Relaxed structures from a DFT study of interstitial O in amorphous InGaZnO4 of low density (4.75 g/cm³)

They can include metastable forms and reference structures, such as a clean host or a free molecule. Learned potentials proposed many of the starting structures, and made any amorphous part.

A periodic cell (Ga24In24O97Zn24, charge -2), relaxed in HSE06:
169
Lattice="13.7735 0 0 0 13.7735 0 0 0 13.7735" pbc="T T T"
O 3.431 9.86 0.002
O 0.874 12.212 0.09
O 11.923 0.141 0.27
Ga 13.064 1.56 0.258
O 2.556 7.051 0.426
O 5.693 7.741 0.393
O 8.434 2.168 0.456
In 10.582 9.01 0.607
Ga 1.816 10.72 0.609
O 5.253 2.868 0.692
O 9.868 5.367 0.69
Zn 12.645 12.14 0.736
Ga 2.522 5.215 0.773
Ga 7.489 7.19 0.793
O 2.851 0.367 1.043
Zn 4.562 1.15 1.033
O 6.631 10.852 1.003
Zn 5.933 12.535 1.331
O 12.372 4.936 1.438
O 7.246 5.411 1.487
In 4.088 7.564 1.742
O 9.215 13.657 1.782
O 13.287 2.084 1.999
Zn 5.657 4.203 2.012
O 4.024 5.318 1.957
Ga 10.921 5.861 2.126
O 6.017 0.459 2.226
O 1.474 4.569 2.207
O 11.072 7.665 2.223
O 9.855 10.182 2.197
Zn 7.758 10.086 2.342
O 2.152 11.154 2.348
In 7.885 1.365 2.404
Ga 13.54 3.879 2.402
O 7.715 8.076 2.567
O 12.089 12.453 2.588
O 4.784 9.301 2.814
O 4.441 12.415 2.934
In 2.482 13.41 2.9
In 10.103 12.144 2.973
Zn 12.838 0.378 3.101
O 7.189 3.235 3.098
Zn 8.145 4.926 3.222
Ga 3.726 10.753 3.184
Zn 10.011 8.619 3.416
O 10.039 5.162 3.606
O 3.164 7.33 3.601
In 2.639 5.348 3.774
O 0.788 13.72 3.865
Ga 5.388 0.048 4.047
O 3.802 1.084 3.951
O 8.197 11.106 4.001
O 13.024 4.181 4.13
O 7.225 0.675 4.414
Ga 7.496 7.628 4.362
O 9.684 2.28 4.522
O 6.927 5.924 4.473
In 11.111 3.758 4.705
O 4.009 4.028 4.685
In 4.362 8.582 4.775
O 12.3 1.149 4.882
O 9.935 13.022 4.879
Zn 7.761 2.503 4.952
O 9.111 8.295 5.001
O 3.435 10.411 5.01
Zn 7.959 12.813 5.059
Ga 3.322 2.36 5.221
Ga 10.575 0.841 5.38
O 1.502 2.543 5.492
O 1.471 5.683 5.466
O 5.378 12.726 5.544
O 6.489 8.739 5.566
In 5.555 4.947 5.741
In 0.443 0.722 5.78
In 8.341 10.038 5.878
In 0.259 4.135 6.076
O 4.452 7.039 6.109
Zn 3.549 12 6.1
O 6.719 3.336 6.194
O 2.011 13.317 6.467
O 11.96 3.841 6.595
Zn 2.718 6.41 6.692
O 7.752 11.861 6.719
O 4.041 1.712 6.767
O 10.313 1.375 7.16
Zn 5.837 2.098 7.339
Ga 6.039 12.699 7.41
In 5.913 7.75 7.453
O 13.355 1.508 7.619
Ga 3.143 0.358 7.681
O 6.914 0.551 7.669
O 3.52 4.859 7.707
O 6.068 5.561 7.653
O 9.411 9.855 7.68
Ga 11.744 2.403 7.768
O 4.206 12.646 7.88
Zn 8.729 0.794 8.108
O 0.653 4.246 8.237
O 7.741 7.452 8.318
O 2.142 7.132 8.43
In 8.572 11.424 8.74
Zn 0.839 2.207 8.926
Ga 2.111 5.201 8.947
Ga 7.408 5.745 8.919
O 4.972 8.889 8.867
O 6.52 11.674 8.937
O 2.393 1.148 9.128
O 5.691 3 9.083
Ga 4.834 4.633 9.055
Zn 9.073 8.563 9.076
O 12.631 6.771 9.243
O 9.485 13.13 9.302
O 11.456 3.117 9.469
O 8.835 4.926 9.545
Zn 3.421 8.156 9.655
In 0.553 7.828 9.768
In 13.068 4.763 9.907
O 8.327 1.757 9.969
O 5.969 5.734 10.141
O 3.317 4.443 10.191
In 6.069 10.131 10.173
Ga 6.474 1.947 10.327
Zn 9.608 3.302 10.263
O 8.24 9.987 10.322
O 5.378 0.48 10.625
O 0.174 2.88 10.649
O 1.177 5.859 10.57
O 1.988 9.035 10.623
Zn 3.429 1.075 10.689
Ga 9.249 0.298 10.827
O 9.562 7.598 10.757
O 12.947 9.04 10.918
In 11.597 7.421 11.017
Zn 12.21 2.118 11.177
Zn 8.947 5.8 11.311
O 3.637 7.141 11.442
O 11.977 5.455 11.524
O 10.716 1.021 11.595
Ga 2.811 5.421 11.67
O 6.279 8.658 11.737
O 5.349 11.212 11.812
Zn 8.319 8.766 11.868
Ga 4.92 12.972 11.915
O 3.077 13.226 11.912
O 6.478 2.751 12.021
In 5.65 6.619 12.03
O 3.373 2.313 12.149
O 9.568 4.077 12.098
Zn 1.462 2.839 12.171
O 8.421 13.678 12.405
In 2.396 8.439 12.588
Ga 4.804 3.264 12.724
O 4.433 5.047 12.748
O 7.565 6.076 12.735
Ga 12.936 9.427 12.723
O 0.76 1.216 12.998
O 12.25 2.824 13.028
O 1.791 4.585 13.007
Zn 7.052 1.153 13.074
O 11.78 7.964 13.067
In 11.411 4.635 13.269
Ga 1.944 13.629 13.29
In 5.539 9.81 13.402
O 5.599 13.675 13.483
O 0.795 9.385 13.562
O 11.863 10.598 13.64
In 9.975 0.615 13.661
In 8.212 4.228 13.707
O 8.624 8.491 13.752
